Relaxed point defects in Ba3Ti2O7 (Fmm2)

Each is one defect in a periodic cell, named by the atoms that it adds and removes. Nearby atoms may have rearranged, and its site needn't be the most stable one. Unless it was free, the lattice is the bulk crystal's, which may come from another functional.

One interstitial Ti atom (Ba27O63Ti19, charge +4), relaxed in r2SCAN:
109
Lattice="-8.545 0 8.5707 -8.545 0 -8.5707 -8.545 -10.6186 0" pbc="T T T"
Ba -8.544 -0.003 -8.544
O -15.644 -8.509 -7.105
O -9.989 -2.112 -7.104
Ti -17.073 -8.549 -5.791
Ti -8.559 -2.073 -5.79
Ba -19.901 -10.612 -5.705
Ba -14.21 -6.69 -5.727
Ba -11.421 -3.933 -5.726
O -8.544 -0.002 -5.662
Ba -5.732 -0.01 -5.705
O -11.385 -6.709 -5.62
O -14.247 -3.914 -5.622
O -15.644 -8.599 -4.221
O -12.856 -8.624 -4.205
O -18.583 -8.492 -4.151
O -7.051 -2.13 -4.151
O -12.776 -1.999 -4.206
O -9.988 -2.024 -4.22
Ba -11.393 -10.6 -2.853
Ti -19.965 -8.759 -2.858
Ti -14.257 -8.515 -2.929
Ba -11.382 -6.704 -2.866
Ba -14.25 -3.919 -2.867
Ti -11.376 -2.108 -2.929
Ti -5.668 -1.862 -2.858
Ba -14.24 -0.026 -2.854
Ba -8.544 -0.001 -2.907
O -19.926 -10.58 -2.814
Ba -17.111 -6.695 -2.836
O -8.585 -6.712 -2.818
O -14.257 -6.647 -2.826
O -11.375 -3.975 -2.826
O -17.048 -3.913 -2.815
Ba -8.521 -3.93 -2.832
O -5.707 -0.042 -2.815
O -18.479 -8.606 -1.37
O -15.659 -8.628 -1.393
O -12.79 -8.597 -1.354
O -12.843 -2.025 -1.355
O -9.973 -1.994 -1.394
O -7.153 -2.018 -1.37
O -21.351 -8.663 -1.347
O -9.992 -8.62 -1.34
O -15.641 -2.004 -1.34
O -4.283 -1.96 -1.347
O -5.365 -6.321 -0.278
O -20.269 -4.31 -0.283
Ti -22.745 -8.775 -0.054
Ti -17.015 -8.647 -0.086
Ti -11.396 -8.51 -0.055
Ti -14.238 -2.112 -0.055
Ti -8.617 -1.978 -0.086
Ti -2.887 -1.846 -0.051
Ba -14.248 -10.594 0.009
Ba -14.251 -6.698 0.018
Ba -8.519 -6.701 -0.028
Ba -17.113 -3.919 -0.023
Ba -11.381 -3.925 0.016
Ba -11.384 -0.027 0.009
O -8.544 -0.003 0.016
O -22.788 -10.589 0.062
O -17.044 -6.713 0.072
O -11.373 -6.645 0.066
O -14.26 -3.977 0.066
O -8.587 -3.911 0.074
O -2.845 -0.033 0.062
Ba -19.721 -6.946 0.236
Ba -5.908 -3.681 0.231
O -15.615 -8.661 1.452
O -21.372 -8.603 1.498
O -12.806 -8.62 1.48
O -9.936 -8.595 1.502
O -15.696 -2.027 1.503
O -12.826 -2.002 1.48
O -10.018 -1.963 1.452
O -4.26 -2.02 1.496
O -18.514 -8.706 1.578
O -7.117 -1.92 1.577
Ti -14.225 -8.636 2.74
Ti -11.408 -1.988 2.741
O -14.178 -10.606 2.929
Ti -19.948 -8.661 2.869
Ba -17.093 -6.751 2.86
O -14.262 -6.706 2.874
Ba -11.41 -6.708 2.895
O -8.536 -6.648 2.916
O -17.096 -3.974 2.919
Ba -14.224 -3.915 2.894
O -11.372 -3.917 2.873
Ba -8.542 -3.873 2.863
Ti -5.686 -1.963 2.87
O -11.455 -0.018 2.93
Ba -8.545 -0.003 2.85
O -15.768 -8.704 4.313
O -9.865 -1.921 4.314
O -18.549 -8.667 4.387
O -12.776 -8.594 4.377
O -12.858 -2.03 4.377
O -7.084 -1.957 4.386
Ba -14.447 -6.943 5.534
Ba -11.188 -3.679 5.534
Ti -17.161 -8.653 5.659
Ti -8.473 -1.972 5.659
O -8.544 -0.003 5.842
O -11.715 -6.331 6.095
O -13.916 -4.299 6.095
Ti -12.817 -5.316 7.183
O -15.609 -8.594 7.255
O -10.024 -2.031 7.256

O in place of one Ba atom (Ba26O64Ti18, charge -2), loosely relaxed in r2SCAN:
108
Lattice="-8.545 0 8.5707 -8.545 0 -8.5707 -8.545 -10.6186 0" pbc="T T T"
O -15.638 -8.649 -7.074
O -9.939 -2.028 -7.073
Ti -17.077 -8.565 -5.861
Ti -8.537 -2.023 -5.775
Ba -14.266 -6.733 -5.742
O -14.238 -3.985 -5.661
Ba -11.387 -3.913 -5.708
Ba -11.384 -0.012 -5.725
O -8.536 -0.032 -5.663
O -11.384 -6.665 -5.65
O -15.6 -8.658 -4.204
O -18.563 -8.647 -4.21
O -12.813 -8.63 -4.219
O -12.786 -2.024 -4.216
O -9.984 -2.022 -4.21
O -7.097 -2.031 -4.206
O -8.54 -6.67 -2.961
Ba -17.085 -10.609 -2.9
Ti -19.957 -8.604 -2.932
Ti -14.203 -8.615 -2.918
Ba -14.235 -3.919 -2.852
Ti -11.39 -2.02 -2.918
Ti -5.687 -2.028 -2.919
Ba -17.087 -6.753 -2.846
O -14.229 -6.674 -2.801
Ba -11.361 -6.714 -2.817
O -17.078 -4.006 -2.801
O -11.386 -3.974 -2.799
Ba -8.547 -3.956 -2.793
O -11.399 -0.017 -2.801
O -5.69 -0.038 -2.792
O -12.795 -8.667 -1.382
O -21.389 -8.638 -1.371
O -10.002 -8.636 -1.415
O -15.641 -2.037 -1.361
O -12.843 -2.018 -1.37
O -9.953 -1.99 -1.359
O -4.251 -2.041 -1.36
O -18.484 -8.629 -1.346
O -15.693 -8.634 -1.344
O -7.151 -2.002 -1.336
Ti -17.09 -8.564 -0.05
Ti -22.871 -8.532 -0.074
Ti -11.308 -8.549 -0.073
O -8.358 -3.931 -0.071
Ti -14.241 -2.013 -0.072
Ti -2.839 -2.019 -0.067
Ti -8.559 -1.884 -0.06
Ba -19.985 -10.605 -0.007
Ba -8.541 -10.585 -0.024
Ba -19.935 -6.742 0.001
Ba -14.239 -6.746 -0.002
O -11.573 -6.724 0.038
O -5.562 -6.687 0.048
Ba -11.381 -3.973 -0.013
Ba -5.699 -3.956 0.009
Ba -17.086 -3.903 -0.003
Ba -5.652 0 -0.002
O -17.088 -6.659 0.059
O -19.927 -3.995 0.068
O -14.243 -3.99 0.064
O -2.836 -0.054 0.054
O -14.25 -0.045 0.056
O -8.555 -0.014 0.075
O -9.089 -5.103 0.455
O -21.318 -8.636 1.523
O -18.522 -8.623 1.496
O -15.649 -8.627 1.493
O -12.849 -8.648 1.522
O -9.976 -8.649 1.492
O -9.96 -2.069 1.463
O -15.682 -2.027 1.503
O -12.778 -2.027 1.496
O -7.092 -1.991 1.51
O -4.292 -2.028 1.499
Ti -19.933 -8.6 2.809
Ti -14.226 -8.606 2.807
Ba -11.32 -6.703 2.787
Ba -8.534 -3.999 2.781
Ti -11.375 -2.044 2.783
Ti -5.702 -2.024 2.79
Ba -14.233 -0.013 2.845
Ba -17.083 -10.614 2.895
Ba -17.081 -6.73 2.86
O -14.238 -6.662 2.912
O -17.087 -3.983 2.919
O -11.415 -3.977 2.936
Ba -14.241 -3.917 2.857
O -11.369 -0.044 2.906
O -5.688 -0.02 2.929
O -8.521 -6.744 3.072
O -12.805 -8.61 4.349
O -9.936 -2.047 4.331
O -18.493 -8.641 4.35
O -15.683 -8.642 4.352
O -12.837 -2.023 4.356
O -7.122 -2.035 4.351
Ti -8.535 -2.024 5.629
Ti -17.086 -8.519 5.699
Ba -14.265 -6.713 5.731
Ba -11.374 -3.921 5.716
Ba -11.373 -0.015 5.711
Ba -5.704 -0.004 5.715
O -11.394 -6.664 5.773
O -14.241 -3.981 5.781
O -8.543 -0.075 5.768
O -15.632 -8.628 7.161
O -9.99 -2.04 7.206

O in place of one Ba atom (Ba26O64Ti18, charge -4), loosely relaxed in r2SCAN:
108
Lattice="-8.545 0 8.5707 -8.545 0 -8.5707 -8.545 -10.6186 0" pbc="T T T"
Ba -8.546 -0.002 -8.523
O -15.554 -8.548 -7.156
O -9.965 -2.13 -7.087
Ti -8.545 -2.075 -5.772
Ba -19.835 -10.579 -5.712
Ba -14.345 -10.58 -5.71
O -14.241 -4.002 -5.658
Ba -11.381 -3.94 -5.691
O -8.546 -0.275 -5.672
Ba -14.18 -6.75 -5.619
O -11.385 -6.669 -5.615
O -12.758 -8.621 -4.172
O -12.797 -2.051 -4.204
O -10.003 -2.082 -4.199
O -7.086 -2.082 -4.2
O -18.693 -8.616 -4.085
O -15.484 -8.616 -4.083
Ba -17.089 -10.553 -2.995
O -8.546 -6.699 -2.96
Ti -19.996 -8.607 -2.86
Ti -14.183 -8.603 -2.856
Ba -17.092 -6.805 -2.884
Ti -11.388 -2.019 -2.896
Ti -5.701 -2.016 -2.896
Ba -11.339 -6.716 -2.812
O -17.087 -4.018 -2.775
O -11.378 -4.004 -2.751
Ba -8.542 -3.961 -2.794
Ba -14.235 -3.927 -2.823
O -11.44 -0.053 -2.796
O -5.65 -0.054 -2.794
Ba -14.261 -0.033 -2.824
O -14.155 -6.637 -2.736
O -10.018 -8.652 -1.406
O -9.963 -1.915 -1.397
O -7.128 -1.912 -1.397
O -21.383 -8.69 -1.323
O -12.797 -8.688 -1.323
O -18.506 -8.633 -1.317
O -15.672 -8.63 -1.316
O -15.635 -2.073 -1.344
O -12.823 -2.062 -1.335
O -4.268 -2.06 -1.335
Ti -22.829 -8.512 -0.072
Ti -11.353 -8.51 -0.071
Ti -8.545 -1.91 -0.127
Ti -17.09 -8.622 -0.039
Ba -19.908 -6.741 0.044
Ba -14.269 -6.738 0.049
O -11.616 -6.676 0.019
O -5.474 -6.677 0.022
Ba -17.093 -3.952 0.011
Ba -11.29 -3.985 0.022
Ba -5.803 -3.985 0.014
O -8.545 -3.699 0.001
Ti -14.241 -2.045 -0.032
Ti -2.85 -2.046 -0.034
Ba -11.441 -0.006 0.025
Ba -5.65 -0.003 0.025
O -17.089 -10.552 0.111
O -17.088 -6.666 0.093
O -19.973 -4.033 0.071
O -14.21 -4.033 0.068
O -14.261 -0.09 0.088
O -2.83 -0.09 0.087
O -8.549 -6.211 0.46
O -10.08 -8.548 1.416
O -18.535 -8.636 1.535
O -15.646 -8.635 1.534
O -15.673 -2.131 1.481
O -12.806 -2.041 1.525
O -10.028 -1.961 1.51
O -7.064 -1.961 1.511
O -4.286 -2.04 1.523
O -21.322 -8.645 1.553
O -12.858 -8.643 1.552
Ti -8.545 -7.485 1.59
Ba -8.548 -3.943 2.708
Ti -11.409 -2.036 2.803
Ti -5.682 -2.039 2.804
Ti -19.935 -8.643 2.854
Ti -14.244 -8.645 2.852
Ba -17.09 -6.762 2.881
Ba -11.452 -6.748 2.947
O -11.398 -4 2.917
Ba -14.258 -3.941 2.876
Ba -8.545 -0.004 2.904
O -14.247 -6.67 2.955
O -17.091 -4.114 2.963
O -11.415 -0.031 2.957
O -5.677 -0.031 2.955
O -8.541 -6.479 3.136
O -18.485 -8.671 4.373
O -15.695 -8.671 4.372
O -12.876 -8.62 4.397
O -12.837 -2.052 4.367
O -9.947 -2.053 4.354
O -7.142 -2.053 4.353
Ti -8.545 -2.062 5.645
Ti -17.09 -8.553 5.736
Ba -11.373 -0.032 5.747
Ba -14.299 -6.718 5.763
O -11.48 -6.638 5.83
O -14.255 -4.004 5.816
Ba -11.394 -3.927 5.754
O -8.545 -0.099 5.809
O -15.619 -8.653 7.165
O -9.999 -2.071 7.227

O in place of one Ba atom (Ba26O64Ti18, charge -1, atomic moments summing to 0.9 μB), relaxed in r2SCAN:
108
Lattice="-8.545 0 8.5707 -8.545 0 -8.5707 -8.545 -10.6186 0" pbc="T T T"
O -15.641 -8.645 -7.076
O -9.942 -2.022 -7.079
Ti -17.081 -8.555 -5.867
Ti -8.539 -2.001 -5.787
Ba -14.265 -6.725 -5.735
O -11.384 -6.672 -5.657
O -14.236 -3.983 -5.66
Ba -11.38 -3.915 -5.716
O -8.54 -0.026 -5.671
O -15.606 -8.653 -4.206
O -18.564 -8.644 -4.209
O -12.816 -8.636 -4.22
O -12.792 -2.024 -4.221
O -9.989 -2.013 -4.211
O -7.091 -2.017 -4.211
O -8.54 -6.662 -2.97
Ba -17.086 -10.604 -2.905
Ti -19.958 -8.602 -2.928
Ti -14.21 -8.609 -2.921
Ba -17.083 -6.745 -2.858
Ba -8.539 -3.92 -2.874
Ti -11.403 -2.023 -2.924
Ti -5.677 -2.022 -2.925
O -14.228 -6.679 -2.799
Ba -11.365 -6.708 -2.833
O -17.087 -4.001 -2.807
O -11.391 -3.972 -2.794
Ba -14.249 -3.922 -2.85
O -11.383 -0.035 -2.78
O -5.701 -0.04 -2.779
O -12.791 -8.654 -1.375
O -21.388 -8.641 -1.37
O -10.003 -8.63 -1.416
O -15.645 -2.034 -1.364
O -12.84 -2.02 -1.369
O -4.245 -2.025 -1.365
O -18.479 -8.624 -1.343
O -15.696 -8.627 -1.341
O -9.922 -2.065 -1.312
O -7.168 -2.066 -1.307
Ti -22.868 -8.523 -0.077
Ti -11.307 -8.536 -0.077
O -8.386 -4.201 -0.09
Ti -14.25 -1.996 -0.071
Ti -2.828 -1.999 -0.07
Ba -19.993 -10.602 -0.006
Ba -14.185 -10.606 -0.004
Ba -8.54 -10.574 -0.023
Ti -17.087 -8.527 -0.048
Ba -19.945 -6.733 -0.003
Ba -14.232 -6.735 0.001
O -11.551 -6.699 0.033
O -5.558 -6.683 0.049
Ba -17.085 -3.907 -0.002
Ba -11.434 -3.938 0.008
Ba -5.637 -3.938 -0.003
Ti -8.551 -1.82 -0.021
O -17.087 -6.648 0.051
O -19.93 -3.981 0.064
O -14.234 -3.981 0.059
O -14.249 -0.047 0.053
O -8.548 -0.016 0.067
O -2.834 -0.048 0.054
O -9.012 -5.272 0.458
O -21.314 -8.638 1.523
O -18.515 -8.623 1.49
O -15.656 -8.624 1.49
O -12.855 -8.642 1.521
O -9.98 -8.642 1.492
O -9.942 -2.096 1.471
O -7.131 -2.07 1.48
O -15.682 -2.022 1.493
O -12.773 -2.023 1.498
O -4.304 -2.023 1.5
Ti -19.93 -8.595 2.807
Ti -14.233 -8.599 2.805
Ba -11.346 -6.713 2.809
Ba -14.241 -3.916 2.849
Ti -11.382 -2.031 2.796
Ti -5.704 -2.031 2.792
Ba -14.235 -0.004 2.845
Ba -2.844 -0.003 2.846
Ba -17.084 -10.603 2.915
Ba -17.084 -6.72 2.867
O -14.242 -6.671 2.914
O -17.083 -3.968 2.913
O -11.402 -3.975 2.932
Ba -8.543 -3.96 2.902
O -11.36 -0.049 2.898
O -5.715 -0.044 2.904
O -8.53 -6.722 3.047
O -18.491 -8.64 4.349
O -12.808 -8.631 4.349
O -12.832 -2.016 4.349
O -9.942 -2.037 4.341
O -7.132 -2.033 4.348
O -15.682 -8.639 4.352
Ba -14.248 -10.617 5.711
Ti -17.086 -8.506 5.699
Ba -14.257 -6.706 5.732
Ba -11.377 -3.922 5.724
Ti -8.538 -2.002 5.65
Ba -11.376 0 5.711
O -11.394 -6.675 5.767
O -14.233 -3.969 5.767
O -8.541 -0.07 5.771
O -15.628 -8.626 7.156
O -9.982 -2.033 7.206

O in place of one Ba atom (Ba26O64Ti18, charge -3, atomic moments summing to 0.9 μB), loosely relaxed in r2SCAN:
108
Lattice="-8.545 0 8.5707 -8.545 0 -8.5707 -8.545 -10.6186 0" pbc="T T T"
Ba -8.546 -0.004 -8.497
O -15.644 -8.464 -7.217
O -9.969 -2.128 -7.065
Ti -8.547 -2.094 -5.753
Ba -19.817 -10.573 -5.702
Ba -14.364 -10.577 -5.699
Ba -11.382 -3.955 -5.672
Ba -14.206 -6.765 -5.642
O -11.394 -6.687 -5.622
O -14.239 -3.994 -5.628
O -8.546 -0.293 -5.648
O -12.775 -8.633 -4.172
O -9.998 -2.1 -4.166
O -7.095 -2.102 -4.163
O -12.787 -2.042 -4.19
O -18.672 -8.601 -4.097
O -15.503 -8.601 -4.097
Ba -17.088 -10.583 -2.968
Ba -17.091 -6.804 -2.961
O -8.547 -6.714 -3.005
Ti -19.981 -8.614 -2.869
Ti -14.196 -8.611 -2.866
Ti -11.384 -2.036 -2.885
Ti -5.708 -2.035 -2.882
Ba -11.344 -6.722 -2.804
O -17.089 -4.022 -2.779
Ba -14.236 -3.93 -2.808
O -11.407 -0.06 -2.771
O -5.683 -0.061 -2.767
Ba -14.255 -0.033 -2.816
Ba -2.836 -0.035 -2.815
O -14.184 -6.647 -2.738
O -11.394 -4.007 -2.737
Ba -8.544 -4.007 -2.722
O -10.01 -8.627 -1.398
O -21.378 -8.684 -1.326
O -12.8 -8.681 -1.327
O -18.493 -8.647 -1.324
O -15.686 -8.643 -1.324
O -15.647 -2.063 -1.321
O -12.835 -2.049 -1.314
O -9.946 -1.996 -1.336
O -7.144 -1.995 -1.335
O -4.258 -2.05 -1.312
Ti -17.09 -8.601 -0.053
Ti -22.794 -8.538 -0.072
Ti -11.385 -8.533 -0.073
O -8.549 -6.057 -0.122
Ti -8.546 -1.923 -0.054
Ba -19.908 -6.743 0.044
Ba -14.27 -6.74 0.043
O -11.618 -6.681 0.043
O -5.472 -6.683 0.043
Ba -17.091 -3.953 0.02
Ba -11.307 -3.988 0.044
Ba -5.787 -3.988 0.047
Ti -14.242 -2.049 -0.013
Ti -2.85 -2.05 -0.012
Ba -11.431 -0.023 0.036
Ba -5.658 -0.019 0.038
O -17.088 -6.686 0.057
O -19.965 -4.021 0.082
O -14.216 -4.021 0.081
O -14.273 -0.056 0.108
O -2.819 -0.055 0.108
O -8.545 -0.008 0.094
O -8.546 -3.821 0.17
Ti -8.544 -7.339 1.233
O -9.99 -8.463 1.355
O -18.537 -8.656 1.522
O -15.641 -8.654 1.521
O -15.67 -2.13 1.505
O -12.812 -2.04 1.538
O -10.022 -1.97 1.539
O -7.068 -1.97 1.54
O -4.278 -2.039 1.537
O -21.348 -8.66 1.552
O -12.832 -8.655 1.552
O -8.543 -6.395 2.76
Ti -11.429 -2.027 2.828
Ti -5.66 -2.03 2.829
Ti -19.938 -8.647 2.855
Ti -14.241 -8.647 2.855
Ba -17.09 -6.775 2.878
Ba -11.428 -6.761 2.931
O -14.239 -6.687 2.946
Ba -14.256 -3.955 2.901
O -11.399 -3.991 2.939
Ba -8.546 -3.818 2.868
Ba -8.543 -0.006 2.919
O -17.092 -4.128 2.981
O -11.425 -0.036 2.961
O -5.666 -0.035 2.96
O -18.496 -8.687 4.364
O -15.686 -8.687 4.364
O -12.858 -8.631 4.397
O -12.849 -2.044 4.382
O -9.954 -2.03 4.395
O -7.134 -2.03 4.395
Ti -17.09 -8.554 5.737
Ti -8.545 -2.025 5.697
Ba -14.292 -6.721 5.767
O -11.448 -6.648 5.833
O -14.243 -4.006 5.836
Ba -11.399 -3.932 5.761
O -8.545 -0.082 5.832
O -15.625 -8.629 7.172
O -9.989 -2.063 7.249

O in place of one Ti atom (Ba27O64Ti17, charge -2), loosely relaxed in r2SCAN:
108
Lattice="-8.545 0 8.5707 -8.545 0 -8.5707 -8.545 -10.6186 0" pbc="T T T"
Ba -17.121 -10.557 -8.466
O -9.965 -2.086 -7.103
O -15.782 -8.38 -6.993
O -16.747 -7.858 -6.012
Ti -8.535 -2.048 -5.781
Ba -19.83 -10.568 -5.729
Ba -14.351 -10.556 -5.665
O -11.389 -6.666 -5.654
Ba -11.38 -3.918 -5.709
O -8.541 -0.262 -5.659
Ba -14.175 -6.717 -5.635
O -14.238 -3.956 -5.628
O -12.768 -8.617 -4.198
O -10.015 -2.062 -4.2
O -7.082 -2.08 -4.209
O -12.805 -2.004 -4.209
O -18.639 -8.567 -4.117
O -15.496 -8.663 -4.004
Ba -17.072 -10.57 -2.96
Ti -19.937 -8.593 -2.905
Ba -17.045 -6.81 -2.926
Ba -11.373 -6.704 -2.852
Ba -8.541 -3.92 -2.867
Ti -11.393 -2.009 -2.919
Ti -5.682 -2.027 -2.905
Ti -14.153 -8.572 -2.844
O -8.549 -6.665 -2.809
O -14.189 -6.611 -2.765
O -17.081 -3.982 -2.814
O -11.428 -3.963 -2.761
Ba -14.241 -3.897 -2.836
O -5.656 -0.1 -2.769
Ba -14.253 -0.011 -2.847
O -11.41 -0.021 -2.784
Ba -2.851 -0.021 -2.843
O -10.015 -8.615 -1.439
O -4.257 -2.083 -1.361
O -9.957 -2.001 -1.362
O -7.155 -2.022 -1.36
O -12.859 -8.653 -1.349
O -21.415 -8.63 -1.333
O -18.514 -8.624 -1.341
O -15.692 -8.619 -1.301
O -15.659 -2.003 -1.337
O -12.87 -1.973 -1.322
Ti -22.738 -8.567 -0.091
Ti -17.087 -8.616 -0.053
Ti -11.367 -8.567 -0.053
Ba -8.592 -6.717 -0.052
Ti -8.551 -2.006 -0.088
Ti -2.835 -2.024 -0.056
Ba -19.921 -6.709 0.019
O -17.102 -6.669 0.044
Ba -14.246 -6.721 0.026
O -11.447 -6.606 -0.021
O -5.672 -6.64 0.047
O -14.234 -3.97 0.047
Ba -17.108 -3.94 0.007
Ba -11.406 -3.9 0.009
Ba -5.702 -3.925 0.02
Ti -14.281 -2.043 -0.025
O -2.885 -0.094 0.008
Ba -11.406 -0.01 0.012
Ba -5.688 -0.016 0
O -22.867 -10.546 0.147
O -19.955 -4.019 0.059
O -8.567 -3.952 0.06
O -8.557 -0.016 0.064
O -10.2 -8.654 1.289
O -21.376 -8.605 1.512
O -18.561 -8.635 1.501
O -15.678 -8.629 1.52
O -12.899 -8.619 1.488
O -15.664 -2.088 1.474
O -12.817 -2.007 1.514
O -10.014 -1.99 1.505
O -7.091 -2.002 1.508
O -4.288 -2.02 1.512
O -8.298 -6.36 2.633
Ti -19.944 -8.628 2.816
Ti -14.226 -8.618 2.812
Ba -11.306 -6.807 2.828
Ba -8.535 -3.805 2.847
Ti -11.432 -2.024 2.805
Ti -5.664 -2.008 2.802
Ba -17.093 -6.743 2.874
O -14.223 -6.668 2.919
O -17.097 -4.09 2.934
O -11.375 -3.978 2.909
Ba -14.246 -3.943 2.886
O -11.415 -0.007 2.922
Ba -8.545 -0.003 2.855
O -5.692 -0.012 2.93
O -18.481 -8.639 4.33
O -12.828 -2.042 4.344
O -15.693 -8.634 4.371
O -12.835 -8.62 4.356
O -9.946 -2.002 4.37
O -7.152 -1.994 4.379
Ti -17.103 -8.629 5.659
Ba -14.253 -6.711 5.7
Ba -11.399 -3.933 5.73
Ti -8.558 -2.026 5.68
O -11.439 -6.637 5.81
O -14.243 -4.02 5.791
O -8.546 -0.003 5.801
O -15.66 -8.597 7.237
O -9.979 -2.039 7.207

O in place of one Ti atom (Ba27O64Ti17, charge -4), loosely relaxed in r2SCAN:
108
Lattice="-8.545 0 8.5707 -8.545 0 -8.5707 -8.545 -10.6186 0" pbc="T T T"
Ba -17.089 -10.564 -8.439
O -15.463 -8.629 -7.232
O -9.962 -2.118 -7.104
Ti -8.55 -2.082 -5.775
Ba -19.817 -10.561 -5.709
Ba -14.358 -10.561 -5.712
Ba -14.091 -6.791 -5.702
O -11.334 -6.686 -5.656
O -14.173 -3.928 -5.657
Ba -11.372 -3.945 -5.707
O -8.542 -0.294 -5.661
O -12.758 -8.644 -4.209
O -9.999 -2.106 -4.214
O -7.089 -2.103 -4.214
O -12.792 -2.024 -4.222
O -18.69 -8.646 -4.1
O -15.488 -8.646 -4.102
Ba -17.089 -6.801 -3.121
Ba -17.091 -10.564 -2.983
Ti -20.002 -8.579 -2.877
Ti -14.176 -8.586 -2.879
Ba -14.257 -3.936 -2.855
Ti -11.401 -2.031 -2.915
Ti -5.69 -2.032 -2.923
Ba -11.361 -6.74 -2.823
O -8.546 -6.678 -2.777
O -14.172 -6.64 -2.776
O -17.091 -3.966 -2.782
O -11.406 -4.026 -2.791
Ba -8.546 -3.955 -2.842
O -11.407 -0.098 -2.789
O -5.683 -0.094 -2.788
Ba -14.243 -0.02 -2.831
Ba -2.848 -0.019 -2.833
O -21.345 -8.673 -1.372
O -12.836 -8.673 -1.372
O -9.989 -8.627 -1.391
O -12.837 -2.076 -1.364
O -4.25 -2.074 -1.362
O -9.943 -2.034 -1.378
O -7.147 -2.034 -1.378
O -18.497 -8.635 -1.345
O -15.685 -8.637 -1.345
O -15.656 -2.045 -1.345
Ti -17.087 -8.613 -0.088
Ti -8.545 -2.007 -0.104
Ti -2.832 -2.037 -0.051
Ti -22.826 -8.576 -0.02
Ti -11.353 -8.584 -0.02
Ba -19.923 -6.749 -0.001
Ba -14.258 -6.749 -0.008
O -11.474 -6.634 -0.013
O -5.617 -6.633 -0.014
Ba -17.088 -3.961 -0.01
Ba -11.384 -3.936 0.013
Ba -5.705 -3.936 0.016
Ti -14.261 -2.034 -0.044
O -14.229 -0.091 0.029
O -2.86 -0.087 0.03
Ba -11.409 -0.018 -0.017
O -8.547 -0.037 0.037
Ba -5.682 -0.02 -0.019
O -17.093 -6.688 0.054
O -19.959 -4.03 0.052
O -14.219 -4.032 0.055
O -8.543 -3.952 0.058
Ba -8.546 -6.789 0.312
O -10.17 -8.628 1.342
O -18.506 -8.669 1.502
O -15.674 -8.669 1.501
O -12.919 -8.652 1.483
O -21.263 -8.649 1.483
O -15.67 -2.116 1.467
O -12.827 -2.006 1.499
O -10.036 -1.976 1.482
O -7.053 -1.976 1.482
O -4.262 -2.004 1.5
Ti -19.901 -8.661 2.81
Ti -14.275 -8.662 2.811
Ti -11.449 -2.025 2.792
Ti -5.637 -2.023 2.794
Ba -17.09 -6.77 2.872
Ba -11.544 -6.796 2.868
O -14.305 -6.686 2.913
O -9.272 -6.122 2.888
O -7.827 -6.134 2.888
O -17.089 -4.127 2.933
Ba -14.266 -3.946 2.865
O -11.468 -3.929 2.913
Ba -8.543 -3.713 2.866
O -11.399 -0.014 2.931
Ba -8.544 -0.016 2.863
O -5.69 -0.013 2.933
O -12.843 -2.023 4.349
O -18.47 -8.661 4.359
O -15.712 -8.661 4.359
O -12.88 -8.644 4.364
O -9.958 -1.984 4.391
O -7.133 -1.982 4.394
Ti -17.089 -8.608 5.714
Ba -14.278 -6.737 5.743
Ba -11.377 -3.938 5.708
Ti -8.544 -2.008 5.699
O -11.464 -6.639 5.799
O -14.228 -4.023 5.782
O -8.546 -0.026 5.837
O -15.644 -8.628 7.178
O -9.98 -2.044 7.225
